Relaxed crystal structures

BaSc2F8 (C2), relaxed in r2SCAN:
{"group": "C2", "cell": {"a": 14.132, "b": 4.801, "c": 4.908, "beta": 100.45}, "sites": [["Ba", "2a", 0, 0, 0], ["Sc", "4c", 0.1909, 0.6351, 0.7115], ["F", "4c", 0.0836, 0.4651, 0.8593], ["F", "4c", 0.0965, 0.8905, 0.5067], ["F", "4c", 0.2002, 0.3684, 0.4047], ["F", "4c", 0.2013, 0.9147, 0.0374]]}

CaSc2F8 (I-42m), relaxed in r2SCAN:
{"group": "I-42m", "cell": {"a": 4.951, "c": 11.771}, "sites": [["Ca", "2a", 0, 0, 0], ["Sc", "4e", 0, 0, 0.3183], ["F", "8i", 0.2034, 0.2034, 0.1872], ["F", "8i", 0.2118, 0.2118, 0.4238]]}

SrY2F8 (C2/m), relaxed in r2SCAN:
{"group": "C2/m", "cell": {"a": 14.247, "b": 3.736, "c": 5.633, "beta": 110.22}, "sites": [["Sr", "2a", 0, 0, 0], ["Y", "4i", 0.3215, 0, 0.3146], ["F", "4i", 0.1027, 0, 0.4704], ["F", "4i", 0.1818, 0, 0.9628], ["F", "4i", 0.2916, 0, 0.678], ["F", "4i", 0.4581, 0, 0.2163]]}

SrSc2F8 (I-42m), relaxed in r2SCAN:
{"group": "I-42m", "cell": {"a": 4.991, "c": 12.543}, "sites": [["Sr", "2a", 0, 0, 0], ["Sc", "4e", 0, 0, 0.3118], ["F", "8i", 0.2018, 0.2018, 0.4156], ["F", "8i", 0.2055, 0.2055, 0.1913]]}

BaY2F8 (I222), relaxed in r2SCAN:
{"group": "I222", "cell": {"a": 4.32, "b": 5.676, "c": 12.255}, "sites": [["Ba", "2a", 0, 0, 0], ["Y", "4i", 0, 0, 0.3397], ["F", "4h", 0.5, 0.2713, 0], ["F", "4j", 0, 0.5, 0.1042], ["F", "8k", 0.2438, 0.3528, 0.698]]}
